Relaxed surfaces of Ni3GaGe2 (P6/mmm)

Miller indices refer to the conventional cell with roughly a = 5.0 Å, c = 3.9 Å. A slab's termination, or an adsorbate's site, needn't be the most stable one. Unless it was free, the lattice is the bulk crystal's, which may come from another functional.

A (0001) slab (4 Ga, 8 Ge and 12 Ni atoms), relaxed in r2SCAN with the first 12 atoms held:
24
Lattice="4.9626 0 0 -2.4813 4.2977 0 0 0 27.5994" pbc="T T F"
Ge 2.481 1.433 10.881
Ge 0 2.865 10.881
Ga 0 0 12.827
Ni 2.481 0 12.827
Ni -1.241 2.149 12.827
Ni 1.241 2.149 12.827
Ge 2.481 1.433 14.773
Ge 0 2.865 14.773
Ga 0 0 16.718
Ni 2.481 0 16.718
Ni -1.241 2.149 16.718
Ni 1.241 2.149 16.718
Ge 2.481 1.433 6.945
Ge 0 2.865 6.945
Ga 0 0 8.817
Ni 2.481 0 8.953
Ni -1.241 2.149 8.953
Ni 1.241 2.149 8.953
Ge 2.481 1.433 18.66
Ge 0 2.865 18.66
Ni 2.481 0 20.504
Ni -1.241 2.149 20.504
Ni 1.241 2.149 20.504
Ga 0 0 20.81

A (0001) slab (8 Ga, 16 Ge and 24 Ni atoms), relaxed in r2SCAN:
48
Lattice="4.9626 0 0 0 8.5954 0 0 0 29.545" pbc="T T F"
Ge 0 5.695 7.026
Ge 2.481 7.198 7.026
Ga 0 0.057 8.707
Ga 2.481 4.24 8.707
Ni 2.481 0.015 8.932
Ni 0 4.283 8.932
Ni 1.241 2.149 9.031
Ni 3.722 2.149 9.031
Ni 1.241 6.447 8.991
Ni 3.722 6.447 8.991
Ge 2.481 1.418 10.889
Ge 0 2.88 10.889
Ge 0 5.703 10.871
Ge 2.481 7.19 10.871
Ni 1.241 2.149 12.821
Ni 3.722 2.149 12.821
Ni 0 4.306 12.825
Ga 2.481 4.3 12.806
Ni 1.241 6.447 12.832
Ni 3.722 6.447 12.832
Ga 0 8.594 12.806
Ni 2.481 8.587 12.825
Ge 2.481 1.429 14.761
Ge 0 2.868 14.761
Ge 0 5.727 14.784
Ge 2.481 7.166 14.784
Ga 0 0.002 16.739
Ni 2.481 0.008 16.721
Ni 1.241 2.149 16.713
Ni 3.722 2.149 16.713
Ni 0 4.29 16.721
Ga 2.481 4.296 16.739
Ni 1.241 6.447 16.724
Ni 3.722 6.447 16.724
Ge 2.481 1.405 18.674
Ge 0 2.893 18.674
Ge 0 5.716 18.656
Ge 2.481 7.177 18.656
Ni 1.241 6.447 20.514
Ni 3.722 6.447 20.514
Ni 1.241 2.149 20.554
Ni 3.722 2.149 20.554
Ni 0 4.313 20.613
Ni 2.481 8.58 20.613
Ga 2.481 4.355 20.838
Ga 0 8.538 20.838
Ge 2.481 1.397 22.519
Ge 0 2.901 22.519

A (10-10) slab (8 Ga, 16 Ge and 24 Ni atoms), relaxed in r2SCAN:
48
Lattice="4.9626 0 0 0 7.7825 0 0 0 31.1709" pbc="T T F"
Ga 0 0 6.999
Ni 2.481 0 7.115
Ge 2.481 2.007 8.238
Ge 2.481 5.776 8.238
Ni 1.255 0 9.217
Ni 3.708 0 9.217
Ni 1.285 3.891 9.16
Ni 3.678 3.891 9.16
Ge 0 1.98 9.718
Ge 0 5.802 9.718
Ni 0 0 11.297
Ga 2.481 0 11.3
Ni 0 3.891 11.307
Ga 2.481 3.891 11.268
Ge 0 1.951 12.675
Ge 0 5.831 12.675
Ni 1.238 0 13.44
Ni 3.724 0 13.44
Ni 1.246 3.891 13.449
Ni 3.716 3.891 13.449
Ge 2.481 1.945 14.146
Ge 2.481 5.837 14.146
Ga 0 0 15.587
Ni 2.481 0 15.577
Ga 0 3.891 15.583
Ni 2.481 3.891 15.594
Ge 2.481 1.946 17.025
Ge 2.481 5.837 17.025
Ni 1.246 0 17.722
Ni 3.716 0 17.722
Ni 1.238 3.891 17.731
Ni 3.724 3.891 17.731
Ge 0 1.94 18.496
Ge 0 5.842 18.496
Ni 0 0 19.863
Ga 2.481 0 19.903
Ni 0 3.891 19.874
Ga 2.481 3.891 19.871
Ge 0 1.911 21.453
Ge 0 5.872 21.453
Ni 1.285 0 22.011
Ni 3.678 0 22.011
Ni 1.255 3.891 21.954
Ni 3.708 3.891 21.954
Ge 2.481 1.885 22.933
Ge 2.481 5.898 22.933
Ni 2.481 3.891 24.056
Ga 0 3.891 24.172

A (20-21) slab (6 Ga, 12 Ge and 18 Ni atoms), relaxed in r2SCAN:
36
Lattice="4.9626 0 0 2.4813 8.8903 0 0 0 24.0125" pbc="T T F"
Ge 4.963 0.409 6.98
Ga 4.963 6.864 7.256
Ni 2.481 6.97 7.326
Ge 2.481 4.501 7.408
Ni 1.29 2.388 7.461
Ni 3.673 2.388 7.461
Ge 4.963 3.825 8.744
Ga 2.481 1.257 9.167
Ni 4.963 1.353 9.248
Ni 3.71 5.824 9.177
Ni 6.215 5.824 9.177
Ge 2.481 7.874 9.486
Ge 4.963 7.134 10.77
Ga 2.481 4.715 11.01
Ni 4.963 4.727 11.008
Ni 1.244 0.282 11.099
Ni 3.718 0.282 11.099
Ge 4.963 2.348 11.374
Ge 2.481 1.639 12.638
Ni 1.237 3.705 12.914
Ni 3.726 3.705 12.914
Ni 4.963 8.15 13.005
Ga 2.481 8.162 13.002
Ge 4.963 5.742 13.242
Ge 2.481 5.003 14.527
Ni 2.481 2.633 14.765
Ga 4.963 2.73 14.845
Ni 3.71 7.052 14.835
Ni 6.215 7.052 14.835
Ge 2.481 0.161 15.268
Ni 1.191 1.598 16.551
Ni 3.771 1.598 16.551
Ge 2.481 8.376 16.605
Ni 2.481 5.907 16.686
Ga 4.963 6.013 16.756
Ge 2.481 3.577 17.032

A (11-21) slab (10 Ga, 20 Ge and 30 Ni atoms), relaxed in r2SCAN with the first 16 atoms held:
60
Lattice="8.5954 0 0 0 9.2301 0 0 0 24.4407" pbc="T T F"
Ni 0 4.002 11.174
Ga 4.298 4.002 11.174
Ga 0 8.617 11.174
Ni 4.298 8.617 11.174
Ni 2.149 0.054 12.22
Ni 6.447 0.054 12.22
Ge 1.433 2.362 12.22
Ge 7.163 2.362 12.22
Ni 2.149 4.669 12.22
Ni 6.447 4.669 12.22
Ge 2.865 6.977 12.22
Ge 5.73 6.977 12.22
Ni 0 0.721 13.266
Ga 4.298 0.721 13.266
Ga 0 5.336 13.266
Ni 4.298 5.336 13.266
Ga 4.298 1.055 7.346
Ge 1.838 8.633 7.652
Ge 6.757 8.633 7.652
Ge 2.77 4.158 7.941
Ge 5.825 4.158 7.941
Ni 2.126 1.758 8.143
Ni 6.469 1.758 8.143
Ni 2.346 6.424 8.127
Ni 6.249 6.424 8.127
Ni 0 0.317 8.686
Ga 0 2.625 9.079
Ni 4.298 2.74 9.081
Ni 0 7.172 9.108
Ga 4.298 7.283 9.06
Ge 1.445 5.594 10.069
Ge 7.15 5.594 10.069
Ni 2.114 7.979 10.096
Ni 6.481 7.979 10.096
Ge 2.882 1.016 10.175
Ge 5.714 1.016 10.175
Ni 2.147 3.289 10.152
Ni 6.449 3.289 10.152
Ni 2.184 1.36 14.345
Ni 6.412 1.36 14.345
Ni 2.151 6.05 14.289
Ni 6.445 6.05 14.289
Ge 1.416 8.323 14.266
Ge 7.179 8.323 14.266
Ge 2.853 3.744 14.372
Ge 5.743 3.744 14.372
Ni 4.298 2.166 15.333
Ga 0 2.055 15.381
Ni 0 6.598 15.36
Ga 4.298 6.714 15.361
Ni 4.298 9.021 15.755
Ni 1.951 2.915 16.314
Ni 6.644 2.915 16.314
Ni 2.171 7.581 16.298
Ni 6.424 7.581 16.298
Ge 1.527 5.18 16.499
Ge 7.068 5.18 16.499
Ge 2.459 0.706 16.789
Ge 6.136 0.706 16.789
Ga 0 8.283 17.095

A (0001) slab (3 Ga, 6 Ge and 9 Ni atoms), relaxed in RPBE with the first 10 atoms held:
18
Lattice="5.0738 0 0 -2.5369 4.3941 0 0 0 23.8961" pbc="T T F"
Ga 0 0 5.525
Ni 2.537 0 5.839
Ni -1.268 2.197 5.839
Ni 1.268 2.197 5.839
Ge 2.537 1.465 7.719
Ge 0 2.929 7.719
Ga 0 0 9.706
Ni 2.537 0 9.706
Ni -1.268 2.197 9.706
Ni 1.268 2.197 9.706
Ge 2.537 1.465 11.702
Ge 0 2.929 11.702
Ni 2.537 0 13.676
Ni -1.268 2.197 13.676
Ni 1.268 2.197 13.676
Ga 0 0 13.807
Ge 2.537 1.465 15.722
Ge 0 2.929 15.722

A (0001) slab with H added as an adsorbate (9 Ga, 18 Ge, 1 H and 27 Ni atoms), relaxed in RPBE with the first 24 atoms held:
55
Lattice="0 8.7882 0 -7.6108 4.3941 0 0 0 23.8961" pbc="T T F"
Ge -2.537 1.465 5.687
Ge -5.074 2.929 5.687
Ge 0 2.929 5.687
Ge -5.074 5.859 5.687
Ge 0 5.859 5.687
Ge -2.537 7.323 5.687
Ga 0 0 7.6
Ga -2.537 4.394 7.6
Ga -5.074 8.788 7.6
Ni -3.805 2.197 7.731
Ni -1.268 2.197 7.731
Ni -5.074 4.394 7.731
Ni 0 4.394 7.731
Ni -6.342 6.591 7.731
Ni -3.805 6.591 7.731
Ni -1.268 6.591 7.731
Ni -2.537 8.788 7.731
Ni -6.342 10.985 7.731
Ge -2.537 1.465 9.706
Ge -5.074 2.929 9.706
Ge 0 2.929 9.706
Ge -5.074 5.859 9.706
Ge 0 5.859 9.706
Ge -2.537 7.323 9.706
Ni -3.805 2.201 11.703
Ni -1.265 2.195 11.703
Ni -5.074 4.394 11.684
Ga -2.534 4.392 11.701
Ni -6.342 6.591 11.684
Ni -3.806 6.591 11.684
Ni -1.272 6.589 11.703
Ni -7.607 8.786 11.703
Ga -5.074 8.792 11.701
Ni -2.541 8.786 11.703
Ga -0.003 8.786 11.701
Ni -6.343 10.989 11.703
Ge -2.537 1.465 13.678
Ge -5.074 2.959 13.684
Ge -5.074 5.859 13.661
Ge 0 5.859 13.678
Ge -7.585 7.309 13.684
Ge -2.562 7.309 13.684
Ni -3.801 2.21 15.554
Ni -1.259 2.187 15.554
Ni -5.074 4.402 15.614
Ni -6.335 6.587 15.614
Ni -3.812 6.587 15.614
Ni -1.278 6.581 15.554
Ni -7.597 8.785 15.554
Ni -2.551 8.785 15.554
Ni -6.347 10.999 15.554
Ga -2.508 4.378 15.858
Ga -5.074 8.821 15.858
Ga -0.028 8.772 15.858
H -5.074 5.859 16.516

A (0001) slab with H added as an adsorbate (9 Ga, 18 Ge, 1 H and 27 Ni atoms), relaxed in RPBE with the first 24 atoms held:
55
Lattice="0 8.7882 0 -7.6108 4.3941 0 0 0 23.8961" pbc="T T F"
Ge -2.537 1.465 5.687
Ge -5.074 2.929 5.687
Ge 0 2.929 5.687
Ge -5.074 5.859 5.687
Ge 0 5.859 5.687
Ge -2.537 7.323 5.687
Ga 0 0 7.6
Ga -2.537 4.394 7.6
Ga -5.074 8.788 7.6
Ni -3.805 2.197 7.731
Ni -1.268 2.197 7.731
Ni -5.074 4.394 7.731
Ni 0 4.394 7.731
Ni -6.342 6.591 7.731
Ni -3.805 6.591 7.731
Ni -1.268 6.591 7.731
Ni -2.537 8.788 7.731
Ni -6.342 10.985 7.731
Ge -2.537 1.465 9.706
Ge -5.074 2.929 9.706
Ge 0 2.929 9.706
Ge -5.074 5.859 9.706
Ge 0 5.859 9.706
Ge -2.537 7.323 9.706
Ni -3.81 2.202 11.702
Ni -1.271 2.196 11.711
Ni -5.079 4.394 11.664
Ga -2.538 4.394 11.704
Ni -0.004 4.394 11.697
Ni -6.345 6.589 11.701
Ni -3.81 6.587 11.702
Ni -1.271 6.592 11.711
Ga -5.076 8.788 11.703
Ni -2.542 8.788 11.698
Ga -0.006 8.788 11.703
Ni -6.345 10.987 11.701
Ge -5.081 2.96 13.684
Ge -5.081 5.828 13.684
Ge -7.6 7.318 13.684
Ge -2.56 7.317 13.682
Ge -7.6 10.258 13.684
Ge -2.56 10.259 13.682
Ni -1.272 2.201 15.557
Ni -5.119 4.394 15.629
Ni -0.013 4.394 15.559
Ni -6.344 6.605 15.574
Ni -3.81 6.593 15.564
Ni -1.272 6.588 15.557
Ni -2.544 8.788 15.561
Ni -6.344 10.972 15.574
Ni -3.81 10.984 15.564
Ga -2.565 4.394 15.869
Ga -5.076 8.788 15.869
Ga -0.031 8.788 15.862
H -5.797 4.394 16.993

A (0001) slab with CO added as an adsorbate (1 C, 9 Ga, 18 Ge, 27 Ni and 1 O atoms), relaxed in RPBE with the first 24 atoms held:
56
Lattice="0 8.7882 0 -7.6108 4.3941 0 0 0 23.8961" pbc="T T F"
Ge -2.537 1.465 5.687
Ge -5.074 2.929 5.687
Ge 0 2.929 5.687
Ge -5.074 5.859 5.687
Ge 0 5.859 5.687
Ge -2.537 7.323 5.687
Ga 0 0 7.6
Ga -2.537 4.394 7.6
Ga -5.074 8.788 7.6
Ni -3.805 2.197 7.731
Ni -1.268 2.197 7.731
Ni -5.074 4.394 7.731
Ni 0 4.394 7.731
Ni -6.342 6.591 7.731
Ni -3.805 6.591 7.731
Ni -1.268 6.591 7.731
Ni -2.537 8.788 7.731
Ni -6.342 10.985 7.731
Ge -2.537 1.465 9.706
Ge -5.074 2.929 9.706
Ge 0 2.929 9.706
Ge -5.074 5.859 9.706
Ge 0 5.859 9.706
Ge -2.537 7.323 9.706
Ni -3.807 2.208 11.703
Ni -1.269 2.197 11.698
Ni -5.074 4.394 11.682
Ga -2.533 4.394 11.695
Ni -6.341 6.581 11.703
Ni -3.807 6.581 11.703
Ni -1.269 6.591 11.698
Ni -7.605 8.788 11.688
Ga -5.074 8.788 11.709
Ni -2.544 8.788 11.689
Ga -0.005 8.788 11.696
Ni -6.341 10.996 11.703
Ge -5.074 2.986 13.704
Ge -5.074 5.802 13.704
Ge -7.597 7.321 13.667
Ge -2.552 7.321 13.667
Ge -7.597 10.255 13.667
Ge -2.552 10.255 13.667
Ni -1.269 2.197 15.541
Ni -6.35 6.597 15.548
Ni -3.799 6.597 15.549
Ni -1.269 6.591 15.541
Ni -6.35 10.979 15.548
Ni -3.799 10.98 15.549
Ni -7.6 8.788 15.552
Ni -2.551 8.788 15.551
Ni -5.075 4.394 15.801
Ga -2.483 4.394 15.818
Ga -0.058 8.788 15.816
Ga -5.075 8.788 15.853
C -5.084 4.394 17.569
O -5.088 4.394 18.729

A (0001) slab with CO added as an adsorbate (1 C, 9 Ga, 18 Ge, 27 Ni and 1 O atoms), relaxed in RPBE with the first 24 atoms held:
56
Lattice="0 8.7882 0 -7.6108 4.3941 0 0 0 23.8961" pbc="T T F"
Ge -2.537 1.465 5.687
Ge -5.074 2.929 5.687
Ge 0 2.929 5.687
Ge -5.074 5.859 5.687
Ge 0 5.859 5.687
Ge -2.537 7.323 5.687
Ga 0 0 7.6
Ga -2.537 4.394 7.6
Ga -5.074 8.788 7.6
Ni -3.805 2.197 7.731
Ni -1.268 2.197 7.731
Ni -5.074 4.394 7.731
Ni 0 4.394 7.731
Ni -6.342 6.591 7.731
Ni -3.805 6.591 7.731
Ni -1.268 6.591 7.731
Ni -2.537 8.788 7.731
Ni -6.342 10.985 7.731
Ge -2.537 1.465 9.706
Ge -5.074 2.929 9.706
Ge 0 2.929 9.706
Ge -5.074 5.859 9.706
Ge 0 5.859 9.706
Ge -2.537 7.323 9.706
Ni -3.805 2.197 11.68
Ni -1.272 2.197 11.676
Ga -7.608 4.392 11.698
Ni -5.07 4.393 11.7
Ga -2.538 4.4 11.701
Ni -0.006 4.392 11.699
Ni -6.349 6.589 11.699
Ni -3.807 6.598 11.699
Ni -1.27 6.598 11.699
Ga -5.08 8.787 11.701
Ni -2.538 8.791 11.676
Ni -6.34 10.982 11.7
Ge -2.537 1.465 13.676
Ge -5.025 2.901 13.677
Ge -0.052 2.9 13.677
Ge -5.077 5.863 13.668
Ge -0.005 5.86 13.668
Ge -2.537 7.384 13.677
Ni -5.044 4.388 15.542
Ni -0.036 4.386 15.542
Ni -6.368 6.57 15.546
Ni -3.816 6.627 15.542
Ni -1.263 6.624 15.546
Ni -6.322 10.963 15.542
Ni -3.79 2.188 15.693
Ni -1.292 2.188 15.7
Ni -2.54 8.813 15.7
Ga -7.552 4.36 15.852
Ga -2.541 4.467 15.86
Ga -5.139 8.755 15.86
C -2.536 1.464 17.039
O -2.543 1.468 18.231
